Relaxed surfaces of Th7Zr3O20 (P-1)

Miller indices refer to the conventional cell with roughly a = 7.8 Å, b = 7.9 Å, c = 16.1 Å, alpha = 77.7°, beta = 78.6°, gamma = 61.3°. A slab's termination, or an adsorbate's site, needn't be the most stable one. Unless it was free, the lattice is the bulk crystal's, which may come from another functional.

A (001) slab with F added as an adsorbate (1 F, 40 O, 14 Th and 6 Zr atoms, net moment 1 μB), relaxed in r2SCAN with the first 44 atoms held:
61
Lattice="7.7878 0 0 3.8411 6.8727 0 0 0 29.7847" pbc="T T F"
O 6.628 0.486 6.645
O 2.587 0.49 6.706
O 8.452 3.977 6.73
O 4.594 4.078 6.67
Th 4.579 1.657 7.411
Th 6.516 5.103 7.425
Th 8.49 1.68 7.522
Th 10.407 5.131 7.475
O 6.457 2.693 8.245
O 2.726 2.827 8.174
O 8.493 6.351 8.246
O 4.459 6.317 8.583
O 6.639 4.957 9.641
O 4.372 1.72 9.9
O 8.649 2.068 9.854
O 10.221 4.878 9.871
Zr 2.686 2.879 10.405
Th 6.509 2.842 10.604
Th 8.341 6.225 10.634
Zr 4.409 6.144 10.663
O 6.684 0.465 11.139
O 4.549 4.178 11.234
O 2.299 0.071 11.318
O 8.12 4.133 11.794
O 2.738 2.559 12.421
O 8.482 6.752 12.93
O 6.174 2.57 12.996
O 4.123 6.241 13.041
Zr 6.462 0.572 13.494
Th 2.446 0.541 13.626
Th 4.244 3.898 13.659
Zr 8.017 3.867 13.791
O 6.409 5.07 14.244
O 8.305 1.868 14.289
O 9.838 4.56 14.355
O 3.952 1.88 14.864
O 6.358 0.306 15.491
O 4.391 4.367 15.967
O 2.142 0.261 16.051
O 7.794 3.974 16.146
Zr 6.123 5.168 16.622
Th 7.97 1.597 16.681
Th 9.979 5.087 16.651
Zr 4.005 1.56 16.88
O 2.33 2.718 17.273
O 5.828 2.363 17.433
O 8.104 6.433 17.413
O 3.876 6.365 17.641
O 6.063 4.999 18.658
O 3.92 1.633 19.114
O 8.024 1.759 19.069
O 9.822 4.952 19.068
Th 5.977 2.773 19.757
Th 7.9 6.177 19.799
Th 3.995 6.217 19.865
Th 2.087 2.784 20.121
O 5.999 0.478 20.519
O 4.184 4.006 20.523
O 2.095 0.274 20.564
O 7.733 4.024 20.608
F 2.109 2.735 22.244

A (001) slab with F added as an adsorbate (1 F, 40 O, 14 Th and 6 Zr atoms, net moment 1 μB), relaxed in r2SCAN with the first 44 atoms held:
61
Lattice="7.7878 0 0 3.8411 6.8727 0 0 0 29.7847" pbc="T T F"
O 6.628 0.486 6.645
O 2.587 0.49 6.706
O 8.452 3.977 6.73
O 4.594 4.078 6.67
Th 4.579 1.657 7.411
Th 6.516 5.103 7.425
Th 8.49 1.68 7.522
Th 10.407 5.131 7.475
O 6.457 2.693 8.245
O 2.726 2.827 8.174
O 8.493 6.351 8.246
O 4.459 6.317 8.583
O 6.639 4.957 9.641
O 4.372 1.72 9.9
O 8.649 2.068 9.854
O 10.221 4.878 9.871
Zr 2.686 2.879 10.405
Th 6.509 2.842 10.604
Th 8.341 6.225 10.634
Zr 4.409 6.144 10.663
O 6.684 0.465 11.139
O 4.549 4.178 11.234
O 2.299 0.071 11.318
O 8.12 4.133 11.794
O 2.738 2.559 12.421
O 8.482 6.752 12.93
O 6.174 2.57 12.996
O 4.123 6.241 13.041
Zr 6.462 0.572 13.494
Th 2.446 0.541 13.626
Th 4.244 3.898 13.659
Zr 8.017 3.867 13.791
O 6.409 5.07 14.244
O 8.305 1.868 14.289
O 9.838 4.56 14.355
O 3.952 1.88 14.864
O 6.358 0.306 15.491
O 4.391 4.367 15.967
O 2.142 0.261 16.051
O 7.794 3.974 16.146
Zr 6.123 5.168 16.622
Th 7.97 1.597 16.681
Th 9.979 5.087 16.651
Zr 4.005 1.56 16.88
O 5.824 2.371 17.413
O 2.338 2.714 17.376
O 8.106 6.457 17.43
O 3.888 6.36 17.679
O 6.123 4.996 18.699
O 8.036 1.81 19.046
O 9.752 4.935 18.997
O 3.96 1.617 19.136
Th 5.933 2.724 19.705
Th 7.933 6.206 19.845
Th 2.119 2.823 19.945
Th 4.011 6.209 19.891
O 6.029 0.502 20.488
O 4.147 3.959 20.48
O 2.097 0.358 20.62
O 7.631 3.909 20.746
F 9.457 4.601 21.591

A (001) slab (40 O, 14 Th and 6 Zr atoms), relaxed in HSE06+D4 with the first 44 atoms held:
60
Lattice="7.7878 0 0 3.8411 6.8727 0 0 0 29.7847" pbc="T T F"
O 6.628 0.486 6.645
O 2.587 0.49 6.706
O 8.452 3.977 6.73
O 4.594 4.078 6.67
Th 4.579 1.657 7.411
Th 6.516 5.103 7.425
Th 8.49 1.68 7.522
Th 10.407 5.131 7.475
O 6.457 2.693 8.245
O 2.726 2.827 8.174
O 8.493 6.351 8.246
O 4.459 6.317 8.583
O 6.639 4.957 9.641
O 4.372 1.72 9.9
O 8.649 2.068 9.854
O 10.221 4.878 9.871
Zr 2.686 2.879 10.405
Th 6.509 2.842 10.604
Th 8.341 6.225 10.634
Zr 4.409 6.144 10.663
O 6.684 0.465 11.139
O 4.549 4.178 11.234
O 2.299 0.071 11.318
O 8.12 4.133 11.794
O 2.738 2.559 12.421
O 8.482 6.752 12.93
O 6.174 2.57 12.996
O 4.123 6.241 13.041
Zr 6.462 0.572 13.494
Th 2.446 0.541 13.626
Th 4.244 3.898 13.659
Zr 8.017 3.867 13.791
O 6.409 5.07 14.244
O 8.305 1.868 14.289
O 9.838 4.56 14.355
O 3.952 1.88 14.864
O 6.358 0.306 15.491
O 4.391 4.367 15.967
O 2.142 0.261 16.051
O 7.794 3.974 16.146
Zr 6.123 5.168 16.622
Th 7.97 1.597 16.681
Th 9.979 5.087 16.651
Zr 4.005 1.56 16.88
O 5.828 2.362 17.419
O 2.318 2.718 17.375
O 8.098 6.437 17.4
O 3.887 6.358 17.63
O 6.072 4.994 18.67
O 8.021 1.748 19.007
O 9.824 4.96 19.004
O 3.963 1.613 19.073
Th 5.987 2.759 19.716
Th 2.112 2.784 19.813
Th 4.013 6.211 19.821
Th 7.91 6.18 19.762
O 2.095 0.355 20.549
O 6.024 0.461 20.493
O 4.103 3.95 20.513
O 7.847 3.955 20.575

A (001) slab with F added as an adsorbate (1 F, 40 O, 14 Th and 6 Zr atoms, net moment 1 μB), relaxed in HSE06+D4 with the first 44 atoms held:
61
Lattice="7.7878 0 0 3.8411 6.8727 0 0 0 29.7847" pbc="T T F"
O 6.628 0.486 6.645
O 2.587 0.49 6.706
O 8.452 3.977 6.73
O 4.594 4.078 6.67
Th 4.579 1.657 7.411
Th 6.516 5.103 7.425
Th 8.49 1.68 7.522
Th 10.407 5.131 7.475
O 6.457 2.693 8.245
O 2.726 2.827 8.174
O 8.493 6.351 8.246
O 4.459 6.317 8.583
O 6.639 4.957 9.641
O 4.372 1.72 9.9
O 8.649 2.068 9.854
O 10.221 4.878 9.871
Zr 2.686 2.879 10.405
Th 6.509 2.842 10.604
Th 8.341 6.225 10.634
Zr 4.409 6.144 10.663
O 6.684 0.465 11.139
O 4.549 4.178 11.234
O 2.299 0.071 11.318
O 8.12 4.133 11.794
O 2.738 2.559 12.421
O 8.482 6.752 12.93
O 6.174 2.57 12.996
O 4.123 6.241 13.041
Zr 6.462 0.572 13.494
Th 2.446 0.541 13.626
Th 4.244 3.898 13.659
Zr 8.017 3.867 13.791
O 6.409 5.07 14.244
O 8.305 1.868 14.289
O 9.838 4.56 14.355
O 3.952 1.88 14.864
O 6.358 0.306 15.491
O 4.391 4.367 15.967
O 2.142 0.261 16.051
O 7.794 3.974 16.146
Zr 6.123 5.168 16.622
Th 7.97 1.597 16.681
Th 9.979 5.087 16.651
Zr 4.005 1.56 16.88
O 2.331 2.718 17.321
O 5.819 2.347 17.405
O 8.105 6.451 17.394
O 3.906 6.346 17.663
O 6.181 4.93 18.673
O 7.984 1.821 19.033
O 9.751 4.959 19.047
O 3.96 1.619 19.075
Th 5.911 2.712 19.683
Th 7.911 6.276 19.734
Th 2.118 2.771 19.935
Th 3.993 6.208 19.852
O 4.148 3.983 20.424
O 2.09 0.315 20.459
O 5.995 0.483 20.482
O 7.656 4.065 20.735
F 1.69 2.983 22.037
